Relaxed surfaces of OsBeGe (I4mm)

Miller indices refer to the conventional cell with roughly a = 3.1 Å, c = 7.8 Å. A slab's termination, or an adsorbate's site, needn't be the most stable one. Unless it was free, the lattice is the bulk crystal's, which may come from another functional.

A (110) slab (7 Be, 7 Ge and 7 Os atoms), relaxed in r2SCAN:
21
Lattice="4.3119 0 0 -2.1559 3.9108 0 0 0 27.3157" pbc="T T F"
Ge 2.156 1.367 7.097
Be 0 2.695 7.25
Os 0 0.005 7.302
Be 2.156 2.709 9.29
Ge 0 1.383 9.363
Os 0 3.909 9.37
Ge 2.156 1.384 11.507
Be 0 2.714 11.495
Os 2.156 3.903 11.506
Ge 0 1.377 13.658
Be 2.156 2.711 13.658
Os 0 3.904 13.658
Ge 2.156 1.384 15.809
Be 0 2.714 15.821
Os 2.156 3.903 15.81
Os 0 3.909 17.945
Ge 0 1.383 17.953
Be 2.156 2.709 18.025
Os 0 0.005 20.014
Be 0 2.695 20.066
Ge 2.156 1.367 20.219

A (001) slab (4 Be, 4 Ge and 4 Os atoms), relaxed in r2SCAN with the first 4 atoms held:
12
Lattice="3.049 0 0 0 3.049 0 0 0 28.6905" pbc="T T F"
Os 0 0 12.296
Ge 1.524 1.524 13.679
Be 0 0 15.012
Os 1.524 1.524 16.207
Be 0 0 7.34
Os 1.524 1.524 8.413
Ge 0 0 9.778
Be 1.524 1.524 11.102
Ge 0 0 17.591
Be 1.524 1.524 18.972
Os 0 0 20.054
Ge 1.524 1.524 21.521

A (211) slab (10 Be, 10 Ge and 10 Os atoms), relaxed in r2SCAN with the first 12 atoms held:
30
Lattice="4.4657 0 0 1.3432 6.0606 0 0 0 27.3701" pbc="T T F"
Ge 4.631 0.852 11.22
Os 2.379 1.993 11.654
Be 4.758 3.218 12.12
Ge 2.55 4.381 12.563
Os 4.763 5.522 12.997
Be 1.333 0.687 13.464
Ge 3.591 1.85 13.906
Os 1.339 2.99 14.341
Be 3.717 4.216 14.807
Ge 1.509 5.379 15.25
Os 2.379 0.459 15.684
Be 4.758 1.684 16.15
Ge 4.595 2.554 7.272
Os 2.338 3.488 7.77
Be 4.759 4.796 8.158
Ge 2.567 5.87 8.453
Os 3.492 0.987 8.967
Be 1.379 2.178 9.39
Ge 3.604 3.404 9.92
Os 1.346 4.539 10.342
Be 3.716 5.758 10.746
Ge 2.542 2.868 16.581
Os 4.776 3.978 17.003
Be 2.649 5.159 17.539
Ge 3.525 0.402 17.938
Os 1.288 1.449 18.343
Be 3.714 2.776 18.826
Ge 1.475 3.611 19.504
Os 3.779 4.987 19.549
Be 1.676 5.887 19.706

A (101) slab (6 Be, 6 Ge and 6 Os atoms), relaxed in r2SCAN with the first 8 atoms held:
18
Lattice="3.049 0 0 -1.5245 4.1975 0 0 0 30.4883" pbc="T T F"
Be 0 0.311 11.935
Ge 0 2.713 12.872
Os 1.524 0.87 13.79
Be 1.524 3.401 14.776
Ge 0 1.605 15.712
Os 0 3.961 16.63
Be 1.524 2.294 17.617
Ge 0 0.498 18.553
Ge 1.524 0.753 7.286
Os 1.524 3.138 8.149
Be 0 1.478 9.084
Ge 0 3.835 10.028
Os 1.524 1.976 10.97
Os 0 2.859 19.452
Be 1.524 1.141 20.506
Ge 1.524 3.51 21.451
Os 0 1.713 22.235
Be 1.524 0.142 22.969
